Relaxed structures: F-43m ScNiSb(110) on Fm-3m MgO(100)

2 cells of ScNiSb(110) on 6 of MgO(100), with [001] along [011]; the film is strained by +3.5% and −2.4% in the plane and −0.2% along its normal. The learned potential PET-MAD placed the film on the substrate, for up to three pairs of terminations. DFT then relaxed up to 6 Å on each side of the interface, with the rest of the substrate held and the rest of the film rigid, and the same atoms of each slab alone.

The interface (54 Mg, 22 Ni, 54 O, 22 Sb and 22 Sc atoms), relaxed in r2SCAN+rVV10:
174
Lattice="5.9181 0 0 0 8.8772 0 0 0 56" pbc="T T F"
Mg 2.956 0 7.502
Mg 5.915 0 7.502
O 1.477 1.479 7.486
O 4.436 1.479 7.486
Mg 2.956 2.959 7.502
Mg 5.915 2.959 7.502
O 1.477 4.438 7.486
O 4.436 4.438 7.486
Mg 2.956 5.918 7.502
Mg 5.915 5.918 7.502
O 1.477 7.397 7.486
O 4.436 7.397 7.486
O 2.956 -0.001 9.609
O 5.915 -0.001 9.609
Mg 1.477 1.479 9.59
Mg 4.436 1.479 9.59
O 2.956 2.958 9.609
O 5.915 2.958 9.609
Mg 1.477 4.439 9.59
Mg 4.436 4.439 9.59
O 2.956 5.918 9.609
O 5.915 5.918 9.609
Mg 1.477 7.397 9.59
Mg 4.436 7.397 9.59
Mg 2.957 0 11.685
Mg 5.916 0 11.685
O 1.478 1.479 11.702
O 4.437 1.479 11.702
Mg 2.957 2.959 11.685
Mg 5.916 2.959 11.685
O 1.478 4.438 11.702
O 4.437 4.438 11.702
Mg 2.957 5.918 11.685
Mg 5.916 5.918 11.685
O 1.478 7.397 11.702
O 4.437 7.397 11.702
O 0 0 13.785
O 2.959 0 13.785
Mg 1.48 1.48 13.785
Mg 4.439 1.48 13.785
O 0 2.959 13.785
O 2.959 2.959 13.785
Mg 1.48 4.439 13.785
Mg 4.439 4.439 13.785
O 0 5.918 13.785
O 2.959 5.918 13.785
Mg 1.48 7.398 13.785
Mg 4.439 7.398 13.785
Mg 0 0 15.877
Mg 2.959 0 15.877
O 1.48 1.48 15.877
O 4.439 1.48 15.877
Mg 0 2.959 15.877
Mg 2.959 2.959 15.877
O 1.48 4.439 15.877
O 4.439 4.439 15.877
Mg 0 5.918 15.877
Mg 2.959 5.918 15.877
O 1.48 7.398 15.877
O 4.439 7.398 15.877
O 0 0 17.97
O 2.959 0 17.97
Mg 1.48 1.48 17.97
Mg 4.439 1.48 17.97
O 0 2.959 17.97
O 2.959 2.959 17.97
Mg 1.48 4.439 17.97
Mg 4.439 4.439 17.97
O 0 5.918 17.97
O 2.959 5.918 17.97
Mg 1.48 7.398 17.97
Mg 4.439 7.398 17.97
Mg 2.962 0 20.069
Mg 5.914 0 20.068
O 1.479 1.472 20.08
O 4.438 1.476 20.057
Mg 2.963 2.961 20.074
Mg 5.913 2.961 20.074
O 1.478 4.439 20.077
O 4.438 4.439 20.065
Mg 2.963 5.916 20.074
Mg 5.913 5.916 20.074
O 1.479 7.405 20.08
O 4.438 7.401 20.057
Mg 4.438 1.482 22.136
Mg 4.438 7.395 22.136
O 3.013 0 22.204
O 5.862 0 22.209
Mg 1.478 1.47 22.175
O 2.985 2.943 22.169
O 5.89 2.942 22.173
Mg 1.472 4.438 22.162
Mg 4.442 4.438 22.202
O 2.985 5.933 22.169
O 5.89 5.935 22.173
Mg 1.478 7.407 22.175
O 1.482 1.464 24.149
O 1.482 7.413 24.149
O 1.477 4.438 24.166
Mg 0.059 2.983 24.329
Mg 2.901 2.991 24.287
O 4.434 4.438 24.306
Mg 0.059 5.893 24.329
Mg 2.901 5.886 24.286
Mg 0.062 0 24.383
Mg 2.897 0 24.392
O 4.429 1.525 24.711
O 4.429 7.351 24.711
Sc 4.37 2.074 26.916
Sc 4.37 6.796 26.917
Sb 1.408 2.252 27.085
Ni 2.915 4.435 27.131
Sb 1.409 6.618 27.085
Ni 2.787 8.873 27.263
Sb 4.458 4.434 29.101
Ni 5.842 2.208 29.222
Sc 1.469 4.434 29.194
Ni 5.842 6.662 29.221
Sc 1.426 8.873 29.213
Sb 4.431 8.873 29.185
Sb 1.454 2.218 31.323
Sc 4.393 2.228 31.309
Ni 2.942 4.434 31.31
Sc 4.393 6.641 31.308
Sb 1.454 6.651 31.323
Ni 2.932 8.873 31.329
Sb 4.429 4.434 33.449
Sb 4.429 8.873 33.449
Ni 5.893 2.216 33.45
Sc 1.454 4.435 33.451
Ni 5.893 6.654 33.45
Sc 1.454 8.873 33.451
Sb 1.47 2.215 35.589
Sc 4.413 2.215 35.59
Ni 2.933 4.435 35.59
Sb 1.47 6.653 35.589
Sc 4.413 6.654 35.59
Ni 2.933 8.874 35.59
Ni 5.893 2.216 37.73
Sc 1.454 4.435 37.73
Sb 4.429 4.434 37.728
Ni 5.893 6.654 37.73
Sc 1.454 8.873 37.73
Sb 4.429 8.873 37.728
Sb 1.47 2.215 39.868
Sc 4.413 2.215 39.87
Ni 2.933 4.435 39.87
Sb 1.47 6.653 39.868
Sc 4.413 6.654 39.87
Ni 2.933 8.874 39.87
Ni 5.893 2.216 42.009
Sc 1.454 4.435 42.01
Sb 4.429 4.434 42.008
Ni 5.893 6.654 42.009
Sc 1.454 8.873 42.01
Sb 4.429 8.873 42.008
Sb 1.471 2.214 44.126
Sc 4.414 2.216 44.132
Ni 2.932 4.432 44.129
Sb 1.471 6.653 44.126
Sc 4.414 6.654 44.132
Ni 2.932 8.871 44.129
Ni 5.885 2.214 46.239
Ni 5.885 6.653 46.239
Sc 1.451 4.433 46.289
Sb 4.431 4.435 46.259
Sc 1.451 8.872 46.289
Sb 4.431 8.873 46.259
Sc 4.368 2.216 48.297
Ni 2.819 4.431 48.251
Sc 4.368 6.655 48.297
Ni 2.819 8.87 48.251
Sb 1.429 2.213 48.535
Sb 1.429 6.652 48.535

The strained slab of F-43m ScNiSb(110) alone (22 Ni, 22 Sb and 22 Sc atoms), relaxed in r2SCAN+rVV10:
66
Lattice="5.9181 0 0 0 8.8772 0 0 0 35.84" pbc="T T F"
Sb 1.346 2.213 7.1
Sb 1.346 6.651 7.1
Sc 4.295 2.213 7.346
Sc 4.295 6.652 7.346
Ni 2.808 4.432 7.405
Ni 2.808 8.87 7.405
Sc 1.42 4.432 9.347
Sc 1.42 8.871 9.347
Ni 5.81 2.213 9.39
Sb 4.403 4.432 9.376
Ni 5.81 6.652 9.39
Sb 4.403 8.871 9.376
Sb 1.427 2.213 11.503
Sc 4.367 2.213 11.511
Ni 2.905 4.432 11.511
Sb 1.427 6.652 11.503
Sc 4.367 6.652 11.511
Ni 2.905 8.871 11.511
Ni 5.861 2.214 13.641
Sc 1.422 4.433 13.641
Sb 4.397 4.432 13.64
Ni 5.861 6.652 13.641
Sc 1.422 8.871 13.641
Sb 4.397 8.871 13.64
Sb 1.438 2.213 15.779
Sc 4.381 2.213 15.781
Ni 2.902 4.433 15.781
Sb 1.438 6.651 15.779
Sc 4.381 6.652 15.781
Ni 2.902 8.872 15.781
Ni 5.861 2.214 17.921
Sc 1.422 4.433 17.921
Sb 4.397 4.432 17.919
Ni 5.861 6.652 17.921
Sc 1.422 8.871 17.921
Sb 4.397 8.871 17.919
Sb 1.438 2.213 20.059
Sc 4.381 2.213 20.061
Ni 2.902 4.433 20.06
Sb 1.438 6.651 20.059
Sc 4.381 6.652 20.061
Ni 2.902 8.872 20.06
Ni 5.861 2.214 22.2
Sc 1.422 4.433 22.2
Sb 4.397 4.432 22.199
Ni 5.861 6.652 22.2
Sc 1.422 8.871 22.2
Sb 4.397 8.871 22.199
Sb 1.439 2.212 24.317
Sc 4.382 2.214 24.323
Ni 2.9 4.43 24.319
Sb 1.439 6.651 24.317
Sc 4.382 6.652 24.323
Ni 2.9 8.869 24.319
Ni 5.853 2.212 26.43
Sb 4.399 4.433 26.449
Ni 5.853 6.651 26.43
Sb 4.399 8.871 26.449
Sc 1.419 4.431 26.48
Sc 1.419 8.87 26.48
Ni 2.788 4.429 28.442
Ni 2.788 8.868 28.442
Sc 4.336 2.214 28.488
Sc 4.336 6.653 28.488
Sb 1.397 2.211 28.726
Sb 1.397 6.65 28.726
